Relaxed structures: Fm-3m Cu(110) on I4/mmm PbF4(001)

6 cells of Cu(110) on 3 of PbF4(001), with [1-1-2] along [100]; the film is strained by +3.9% and −2.1% in the plane and +0.1% along its normal. The learned potential PET-MAD placed the film on the substrate, for up to three pairs of terminations. DFT then relaxed up to 6 Å on each side of the interface, with the rest of the substrate held and the rest of the film rigid, and the same atoms of each slab alone.

The interface (Cu60F60Pb15), relaxed in r2SCAN+rVV10:
135
Lattice="4.2807 0 0 0 12.842 0 0 0 44.8" pbc="T T F"
F 4.27 0.003 6.689
F 4.27 4.284 6.689
F 4.27 8.565 6.689
Pb 4.277 0.001 8.646
F 4.274 2.141 8.604
F 2.136 4.276 8.604
Pb 4.277 4.282 8.646
F 4.274 6.422 8.604
F 2.136 8.557 8.604
Pb 4.277 8.563 8.646
F 4.274 10.702 8.604
F 2.136 12.838 8.604
F 0.001 0.005 10.616
F 0.001 4.285 10.616
F 0.001 8.566 10.616
F 2.142 2.143 10.667
F 2.142 6.423 10.667
F 2.142 10.704 10.667
F 2.14 0 12.64
F 0 2.14 12.64
Pb 2.14 2.14 12.64
F 2.14 4.281 12.64
F 0 6.421 12.64
Pb 2.14 6.421 12.64
F 2.14 8.561 12.64
F 0 10.702 12.64
Pb 2.14 10.702 12.64
F 0 0 14.504
F 0 4.281 14.504
F 0 8.561 14.504
F 2.14 2.14 14.621
F 2.14 6.421 14.621
F 2.14 10.702 14.621
Pb 0 0 16.485
F 2.14 0 16.485
F 0 2.14 16.485
Pb 0 4.281 16.485
F 2.14 4.281 16.485
F 0 6.421 16.485
Pb 0 8.561 16.485
F 2.14 8.561 16.485
F 0 10.702 16.485
F 2.14 2.14 18.35
F 2.14 6.421 18.35
F 2.14 10.702 18.35
F 0 0 18.467
F 0 4.281 18.467
F 0 8.561 18.467
F 2.14 0 20.331
F 0 2.14 20.331
Pb 2.14 2.14 20.331
F 2.14 4.281 20.331
F 0 6.421 20.331
Pb 2.14 6.421 20.331
F 2.14 8.561 20.331
F 0 10.702 20.331
Pb 2.14 10.702 20.331
F 2.115 10.693 22.421
F 2.089 2.158 22.45
F 2.251 6.402 22.458
F 0.108 4.336 22.802
F 0.299 8.563 22.888
F 3.907 12.81 22.886
Pb 1.681 0.027 23.831
Pb 2.303 4.311 23.753
Pb 2.493 8.552 23.824
F 0.692 2.084 25.245
F 3.36 6.343 25.223
F 2.042 10.679 25.235
F 2.46 0.657 26.25
F 3.082 3.5 26.193
F 1.008 4.973 26.17
F 1.617 7.823 26.217
F 3.842 9.214 26.164
F 0.234 12.103 26.175
Cu 4.269 1.157 26.94
Cu 1.247 3.08 26.944
Cu 4.097 7.311 26.92
Cu 2.806 5.409 26.968
Cu 1.336 9.736 26.954
Cu 2.74 11.577 26.962
Cu 3.456 3.168 28.247
Cu 0.612 5.31 28.24
Cu 2.023 7.443 28.242
Cu 3.453 9.577 28.241
Cu 0.623 11.739 28.242
Cu 2.05 1.044 28.255
Cu 4.163 7.442 29.443
Cu 4.19 1.035 29.452
Cu 1.313 3.169 29.452
Cu 2.755 5.314 29.457
Cu 1.322 9.597 29.451
Cu 2.753 11.724 29.454
Cu 2.046 1.026 30.721
Cu 3.456 3.174 30.72
Cu 0.614 5.307 30.72
Cu 2.025 7.457 30.716
Cu 3.467 9.584 30.718
Cu 0.608 11.737 30.72
Cu 4.18 1.032 31.973
Cu 1.32 3.17 31.972
Cu 2.751 5.313 31.972
Cu 4.173 7.45 31.969
Cu 1.324 9.594 31.972
Cu 2.75 11.73 31.972
Cu 2.036 1.031 33.221
Cu 3.463 3.171 33.221
Cu 0.609 5.311 33.221
Cu 2.036 7.452 33.221
Cu 3.463 9.592 33.221
Cu 0.609 11.732 33.221
Cu 4.177 1.031 34.458
Cu 1.323 3.171 34.458
Cu 2.75 5.311 34.458
Cu 4.177 7.452 34.458
Cu 1.323 9.592 34.458
Cu 2.75 11.732 34.458
Cu 2.037 1.033 35.695
Cu 3.464 3.174 35.695
Cu 0.61 5.314 35.695
Cu 2.037 7.454 35.695
Cu 3.464 9.595 35.695
Cu 0.61 11.735 35.695
Cu 4.176 1.03 36.989
Cu 1.323 3.171 36.989
Cu 2.75 5.311 36.989
Cu 4.176 7.451 36.989
Cu 1.323 9.592 36.989
Cu 2.75 11.732 36.989
Cu 2.035 1.03 38.123
Cu 3.462 3.171 38.123
Cu 0.609 5.311 38.123
Cu 2.035 7.451 38.123
Cu 3.462 9.591 38.123
Cu 0.609 11.732 38.123

The strained slab of Fm-3m Cu(110) alone (Cu60), relaxed in r2SCAN+rVV10:
60
Lattice="4.2807 0 0 0 12.842 0 0 0 25.6" pbc="T T F"
Cu 1.326 9.612 7.25
Cu 4.181 1.05 7.251
Cu 1.328 3.188 7.251
Cu 2.752 5.332 7.251
Cu 4.181 7.47 7.25
Cu 2.755 11.751 7.251
Cu 2.04 1.048 8.378
Cu 3.468 3.191 8.377
Cu 0.612 5.328 8.379
Cu 2.04 7.471 8.377
Cu 3.466 9.61 8.377
Cu 0.614 11.751 8.379
Cu 4.179 1.045 9.684
Cu 1.326 3.184 9.685
Cu 2.752 5.326 9.685
Cu 4.178 7.465 9.685
Cu 1.325 9.605 9.684
Cu 2.752 11.745 9.685
Cu 2.038 1.041 10.923
Cu 3.465 3.182 10.923
Cu 0.61 5.321 10.923
Cu 2.037 7.462 10.923
Cu 3.464 9.602 10.923
Cu 0.611 11.742 10.923
Cu 4.177 1.039 12.172
Cu 1.324 3.179 12.172
Cu 2.75 5.32 12.172
Cu 4.176 7.46 12.172
Cu 1.323 9.6 12.172
Cu 2.75 11.741 12.172
Cu 2.036 1.038 13.424
Cu 3.463 3.178 13.424
Cu 0.609 5.319 13.424
Cu 2.036 7.459 13.424
Cu 3.463 9.599 13.424
Cu 0.609 11.74 13.424
Cu 4.177 1.038 14.661
Cu 1.323 3.178 14.661
Cu 2.75 5.318 14.661
Cu 4.177 7.459 14.661
Cu 1.323 9.599 14.661
Cu 2.75 11.739 14.661
Cu 2.037 1.04 15.898
Cu 3.463 3.181 15.898
Cu 0.61 5.321 15.898
Cu 2.037 7.461 15.898
Cu 3.463 9.602 15.898
Cu 0.61 11.742 15.898
Cu 4.176 1.037 17.192
Cu 1.323 3.178 17.192
Cu 2.749 5.318 17.192
Cu 4.176 7.458 17.192
Cu 1.323 9.599 17.192
Cu 2.749 11.739 17.192
Cu 2.035 1.037 18.325
Cu 3.462 3.178 18.325
Cu 0.608 5.318 18.325
Cu 2.035 7.458 18.325
Cu 3.462 9.598 18.325
Cu 0.608 11.739 18.325
